Relaxed surfaces of Sr3Al2Si3O12 (Ia-3d)

Miller indices refer to the conventional cell with roughly a = 12.2 Å. A slab's termination, or an adsorbate's site, needn't be the most stable one. Unless it was free, the lattice is the bulk crystal's, which may come from another functional.

A (100) slab (16 Al, 96 O, 24 Si and 24 Sr atoms), relaxed in r2SCAN with the first 68 atoms held:
160
Lattice="12.1556 0 0 0 12.1556 0 0 0 27.5556" pbc="T T F"
O 0.498 1.823 11.747
O 11.658 4.255 11.747
O 5.58 7.901 11.747
O 6.575 10.333 11.747
O 10.333 0.511 11.761
O 1.823 5.566 11.761
O 7.901 6.589 11.761
O 4.255 11.644 11.761
Al 0 0 12.258
Al 6.078 0 12.258
Sr 3.039 1.519 12.258
Si 9.117 1.519 12.258
Si 3.039 4.558 12.258
Sr 9.117 4.558 12.258
Al 0 6.078 12.258
Al 6.078 6.078 12.258
Sr 3.039 7.597 12.258
Si 9.117 7.597 12.258
Si 3.039 10.636 12.258
Sr 9.117 10.636 12.258
O 7.901 0.511 12.756
O 5.58 1.823 12.77
O 6.575 4.255 12.77
O 4.255 5.566 12.756
O 10.333 6.589 12.756
O 0.498 7.901 12.77
O 11.658 10.333 12.77
O 1.823 11.644 12.756
O 9.614 2.528 13.474
O 2.541 3.55 13.474
O 8.619 8.605 13.474
O 3.536 9.628 13.474
Sr 0 3.039 13.778
Si 6.078 3.039 13.778
Si 0 9.117 13.778
Sr 6.078 9.117 13.778
O 11.644 0.498 14.081
O 0.511 5.58 14.081
O 6.589 6.575 14.081
O 5.566 11.658 14.081
O 3.55 1.216 14.8
O 7.294 2.541 14.786
O 4.862 3.536 14.786
O 8.605 4.862 14.8
O 2.528 7.294 14.8
O 10.94 8.619 14.786
O 1.216 9.614 14.786
O 9.628 10.94 14.8
Sr 1.519 0 15.297
Si 4.558 0 15.297
Sr 7.597 0 15.297
Si 10.636 0 15.297
Al 3.039 3.039 15.297
Al 9.117 3.039 15.297
Si 1.519 6.078 15.297
Sr 4.558 6.078 15.297
Si 7.597 6.078 15.297
Sr 10.636 6.078 15.297
Al 3.039 9.117 15.297
Al 9.117 9.117 15.297
O 9.628 1.216 15.795
O 1.216 2.541 15.809
O 10.94 3.536 15.809
O 2.528 4.862 15.795
O 8.605 7.294 15.795
O 4.862 8.619 15.809
O 7.294 9.614 15.809
O 3.55 10.94 15.795
O 0.068 10.047 6.863
O 0.237 1.194 7.597
Sr 11.603 3.48 7.599
O 2.31 11.568 7.615
Sr 10.53 11.591 7.587
Si 1.252 10.3 7.841
O 7.005 11.541 7.851
O 11.541 5.789 8.009
O 5.408 6.478 7.967
Si 1.329 0.477 8.523
O 2.03 9.026 8.468
Sr 4.8 12.113 8.63
O 8.05 3.59 8.658
Sr 7.597 5.941 8.717
O 9.975 7.855 8.69
O 8.997 0.917 8.789
O 3.504 4.784 8.836
O 4.496 2.237 8.906
Sr 1.551 6.048 9.004
Si 7.824 11.954 9.135
Si 4.603 5.964 9.21
O 0.523 11.239 9.17
Si 10.718 6.442 9.254
Al 9.118 2.539 9.449
Al 3.075 3.088 9.424
O 8.953 10.677 9.492
O 2.222 1.28 9.55
O 1.138 3.593 9.603
Al 3.387 8.92 9.581
Al 8.895 8.918 9.568
O 10.891 2.709 9.72
O 4.923 9.667 9.712
O 3.559 7.197 9.804
O 7.247 8.505 9.757
O 9.656 5.495 9.922
O 6.781 0.329 10.313
Sr 6.143 3.018 10.373
O 5.653 5.522 10.419
O 11.896 6.798 10.414
Sr 12.134 9.136 10.615
Si 12.153 3.078 10.698
Si 6.094 9.104 10.725
O 2.527 9.665 11.017
O 8.557 2.484 11.11
O 3.51 3.526 11.114
O 9.693 8.616 11.128
O 5.572 0.555 16.431
O 0.562 6.633 16.427
O 6.624 5.576 16.505
O 11.622 11.654 16.454
Sr 6.141 3.034 16.789
Si 6.065 9.131 16.822
Si 12.149 3.003 16.889
Sr 12.053 9.081 17.127
O 3.646 2.513 17.205
O 2.559 8.655 17.167
O 9.514 9.703 17.2
O 0.418 4.285 17.835
O 6.46 7.894 17.841
O 11.587 1.813 17.854
O 4.217 6.503 17.856
O 5.656 10.314 17.882
O 7.786 11.874 17.873
Al 6.008 0.009 18.08
O 8.067 3.792 18.148
Al 0.297 6.063 18.077
Al 5.991 6.072 18.136
Al 11.769 12.152 18.179
O 11.064 6.981 18.3
Si 3.085 7.62 18.342
Si 8.937 10.774 18.363
Si 3.439 1.531 18.549
Sr 2.887 4.457 18.521
O 5.338 4.358 18.615
Sr 8.932 7.61 18.551
O 0.529 10.784 18.65
O 1.945 1.05 18.657
Sr 2.777 10.652 18.749
O 4.381 0.214 18.772
O 1.818 6.639 18.807
O 10.131 11.807 18.846
O 6.352 1.731 18.855
Sr 9.337 2.003 19.119
O 7.257 5.997 19.436
O 8.284 9.83 19.514
Si 5.629 3.018 19.574
O 3.715 8.48 19.553
Si 7.928 4.474 19.663
O 4.043 2.558 19.813
Sr 6.04 9.033 19.951
O 9.3 4.221 20.381
O 6.729 3.623 20.585

A (100) slab (16 Al, 96 O, 24 Si and 24 Sr atoms), relaxed in r2SCAN with the first 68 atoms held:
160
Lattice="12.1556 0 0 0 12.1556 0 0 0 27.252" pbc="T T F"
O 11.658 1.823 11.747
O 0.498 4.255 11.747
O 6.575 7.901 11.747
O 5.58 10.333 11.747
O 1.823 0.511 11.761
O 10.333 5.566 11.761
O 4.255 6.589 11.761
O 7.901 11.644 11.761
Al 0 0 12.258
Al 6.078 0 12.258
Si 3.039 1.519 12.258
Sr 9.117 1.519 12.258
Sr 3.039 4.558 12.258
Si 9.117 4.558 12.258
Al 0 6.078 12.258
Al 6.078 6.078 12.258
Si 3.039 7.597 12.258
Sr 9.117 7.597 12.258
Sr 3.039 10.636 12.258
Si 9.117 10.636 12.258
O 4.255 0.511 12.756
O 6.575 1.823 12.77
O 5.58 4.255 12.77
O 7.901 5.566 12.756
O 1.823 6.589 12.756
O 11.658 7.901 12.77
O 0.498 10.333 12.77
O 10.333 11.644 12.756
O 2.541 2.528 13.474
O 9.614 3.55 13.474
O 3.536 8.605 13.474
O 8.619 9.628 13.474
Sr 0 3.039 13.778
Si 6.078 3.039 13.778
Si 0 9.117 13.778
Sr 6.078 9.117 13.778
O 0.511 0.498 14.081
O 11.644 5.58 14.081
O 5.566 6.575 14.081
O 6.589 11.658 14.081
O 8.605 1.216 14.8
O 4.862 2.541 14.786
O 7.294 3.536 14.786
O 3.55 4.862 14.8
O 9.628 7.294 14.8
O 1.216 8.619 14.786
O 10.94 9.614 14.786
O 2.528 10.94 14.8
Si 1.519 0 15.297
Sr 4.558 0 15.297
Si 7.597 0 15.297
Sr 10.636 0 15.297
Al 3.039 3.039 15.297
Al 9.117 3.039 15.297
Sr 1.519 6.078 15.297
Si 4.558 6.078 15.297
Sr 7.597 6.078 15.297
Si 10.636 6.078 15.297
Al 3.039 9.117 15.297
Al 9.117 9.117 15.297
O 2.528 1.216 15.795
O 10.94 2.541 15.809
O 1.216 3.536 15.809
O 9.628 4.862 15.795
O 3.55 7.294 15.795
O 7.294 8.619 15.809
O 4.862 9.614 15.809
O 8.605 10.94 15.795
Sr 0 3.039 7.598
Si 6.078 3.039 7.635
Si 0 9.117 7.635
Sr 6.078 9.117 7.598
O 11.487 0.694 7.964
O 0.669 5.384 7.964
O 6.746 6.772 7.964
O 5.409 11.462 7.964
O 7.354 2.635 8.633
O 4.802 3.443 8.633
O 10.879 8.712 8.633
O 1.276 9.521 8.633
O 3.452 1.165 8.717
O 8.704 4.912 8.717
O 2.626 7.243 8.717
O 9.529 10.99 8.717
Sr 1.392 0.001 9.138
Sr 7.469 -0.001 9.138
Si 10.536 0.105 9.146
Si 1.619 5.973 9.146
Sr 4.686 6.079 9.138
Sr 10.764 6.077 9.138
Si 7.697 6.182 9.146
Si 4.458 12.051 9.146
Al 3.1 2.874 9.419
Al 9.055 3.204 9.419
Al 2.977 8.951 9.419
Al 9.178 9.282 9.419
O 9.481 1.344 9.549
O 2.675 4.734 9.549
O 8.753 7.422 9.549
O 3.403 10.812 9.549
O 1.202 2.561 9.634
O 10.953 3.517 9.634
O 4.875 8.639 9.634
O 7.28 9.595 9.634
O 5.469 0.446 10.345
O 6.687 5.631 10.345
O 0.609 6.524 10.345
O 11.547 11.709 10.345
Si 0 3.039 10.745
Si 6.078 9.117 10.745
Sr 6.078 3.039 10.783
Sr 0 9.117 10.783
O 3.586 2.514 11.061
O 8.57 3.564 11.061
O 2.492 8.591 11.061
O 9.664 9.642 11.061
O 6.567 0.555 16.4
O 5.589 5.523 16.4
O 11.667 6.633 16.4
O 0.489 11.601 16.4
Si 0 3.039 16.883
Si 6.078 9.117 16.883
O 8.616 2.587 17.116
O 3.54 3.491 17.116
O 9.617 8.664 17.116
O 2.538 9.569 17.116
Sr 6.078 3.039 17.181
Sr 0 9.117 17.181
O 10.328 0.519 17.693
O 1.828 5.559 17.693
O 7.906 6.597 17.693
O 4.25 11.636 17.693
O 0.515 1.821 17.823
O 11.641 4.257 17.823
O 5.563 7.898 17.823
O 6.593 10.335 17.823
Al 0.079 0.094 18.063
Al 12.076 5.983 18.063
Al 5.999 6.172 18.063
Al 6.157 12.061 18.063
Si 9.085 1.458 18.26
Si 3.071 4.62 18.26
Si 9.149 7.536 18.26
Si 3.007 10.698 18.26
O 7.851 0.432 18.632
O 4.304 5.645 18.632
O 10.382 6.51 18.632
O 1.773 11.723 18.632
O 5.371 1.304 18.795
O 6.784 4.774 18.795
O 0.707 7.382 18.795
O 11.449 10.852 18.795
Sr 2.976 1.651 18.913
Sr 9.18 4.427 18.913
Sr 3.102 7.728 18.913
Sr 9.053 10.505 18.913
O 9.543 2.224 19.576
O 2.613 3.853 19.576
O 8.69 8.302 19.576
O 3.465 9.931 19.576

A (110) slab (16 Al, 96 O, 24 Si and 24 Sr atoms), relaxed in r2SCAN with the first 82 atoms held:
160
Lattice="10.5271 0 0 -3.509 9.925 0 0 0 32.5906" pbc="T T F"
O 8.079 3.964 11.998
O 4.203 5.961 11.998
O 0.119 3.028 12.212
O 5.383 3.011 12.222
O 1.635 6.897 12.212
O 6.899 6.914 12.222
Sr 9.65 0.62 12.359
Si -0.877 4.342 12.359
Si 2.632 5.583 12.359
Sr 2.632 9.305 12.359
O 7.488 1.54 12.935
O 2.815 2.358 12.925
O -1.061 7.567 12.925
O 4.793 8.385 12.935
Sr 2.632 0 13.433
Si 4.386 2.481 13.433
Sr 6.141 4.963 13.433
Si -2.632 7.444 13.433
O 4.793 0.959 13.941
O -0.71 4.833 13.931
O 2.464 5.092 13.931
O -3.039 8.966 13.941
Si 7.895 1.861 14.508
Sr 0.877 3.102 14.508
Sr 0.877 6.823 14.508
Si 4.386 8.064 14.508
O 4.554 3.598 14.645
O 7.728 6.327 14.645
O 9.467 1.359 14.654
O 2.815 8.566 14.654
O 7.728 3.468 14.869
O 4.554 6.457 14.869
Al 0 0 15.582
Al 5.264 0 15.582
O 1.635 1.077 15.592
O 6.899 1.077 15.572
Al -1.755 4.963 15.582
Al 3.509 4.963 15.582
O 0.119 8.848 15.592
O 5.383 8.848 15.572
O 2.464 3.468 16.295
O -0.71 6.457 16.295
O 4.203 1.359 16.509
O -0.71 3.598 16.519
O 2.464 6.327 16.519
O -2.448 8.566 16.509
Si 2.632 1.861 16.656
Sr 6.141 3.102 16.656
Sr 6.141 6.823 16.656
Si -0.877 8.064 16.656
O 10.057 0.959 17.223
O 4.554 4.833 17.233
O 7.728 5.092 17.233
O 2.225 8.966 17.223
Sr 7.895 0 17.731
Si -0.877 2.481 17.731
Sr 0.877 4.963 17.731
Si 2.632 7.444 17.731
O 2.225 1.54 18.229
O 8.079 2.358 18.239
O 4.203 7.567 18.239
O -0.47 8.385 18.229
Sr 4.386 0.62 18.805
Si 4.386 4.342 18.805
Si 7.895 5.583 18.805
Sr -2.632 9.305 18.805
O 0.119 3.011 18.942
O 1.635 6.914 18.942
O 5.383 3.028 18.952
O 6.899 6.897 18.952
O 2.815 3.964 19.166
O -1.061 5.961 19.166
O 6.548 0.581 19.889
Al 1.755 2.481 19.88
Al 7.018 2.481 19.88
O 7.488 4.382 19.87
O 4.793 5.543 19.87
Al 0 7.444 19.88
Al 5.264 7.444 19.88
O 5.734 9.344 19.889
O 0.694 0.998 20.593
O 1.061 8.927 20.593
O 6.863 1.834 7.268
O 4.532 3.236 7.676
Sr 7.412 4.454 7.696
Sr 0.408 8.592 7.785
O 2.764 8.365 7.94
O -0.387 1.312 7.965
Sr 2.323 2.086 7.956
O 8.055 6.744 8.123
Si 5.66 2.221 8.224
Sr 8.115 0.013 8.433
O -1.103 3.818 8.506
O 4.739 0.839 8.659
O -1.319 9.855 8.735
O 2.985 5.863 8.845
Si -0.686 2.374 9.125
Si 2.78 7.402 9.233
Sr 0.723 5.075 9.334
O 6.373 3.088 9.503
Si 7.44 7.265 9.49
O 0.85 2.714 9.743
O 1.126 7.432 9.736
O 6.883 8.863 9.686
Sr 4.454 4.43 10.021
O 6.13 6.433 9.954
Si -2.112 9.471 10.053
O 8.74 1.788 10.239
Si 4.443 0.861 10.334
O 3.888 8.035 10.323
O 3.375 2.097 10.352
O -1.655 7.838 10.363
O 6.005 1.017 10.771
O 0.382 9.472 11.159
O 1.311 0.582 11.286
Al 7.078 2.501 11.27
Al 1.815 2.59 11.323
O 2.256 4.411 11.304
O -0.444 5.544 11.329
Al -0.026 7.329 11.318
Al 5.227 7.272 11.422
O 3.379 1.855 20.756
O 8.606 1.994 20.804
O 3.67 7.931 20.813
O -1.677 8.05 20.834
Si 9.593 0.691 20.866
Sr -0.883 4.264 20.936
Sr 2.635 5.654 20.932
Si 2.712 9.227 20.853
O 5.964 2.608 21.521
O 0.407 6.519 21.539
O 6.255 7.237 21.534
O 1.32 3.329 21.583
Si 4.381 2.5 21.879
Si 7.82 7.434 21.977
Sr 2.36 0.087 22.113
O 9.391 0.176 22.363
O 3.874 3.944 22.395
Sr 6.141 4.907 22.528
O 8.353 5.969 22.456
O 2.956 9.69 22.468
O 4.273 1.4 23.153
Si 0.97 3.012 23.197
Si 0.697 6.807 23.153
Al 1.473 9.797 23.247
O -0.582 3.535 23.301
O 2.273 6.389 23.307
O -2.719 8.496 23.252
Sr 4.627 7.96 23.543
O 0.55 8.432 23.497
O 0.956 1.411 23.593
Sr 7.966 1.873 23.625
Al 10.389 0.017 23.815
Al 3.209 4.908 23.852
Al -1.526 4.983 23.878
O 1.951 3.772 24.214
O 4.647 5.717 24.245
O -0.226 6.075 24.231
O 7.599 4.111 24.278
O 5.537 9.86 24.85
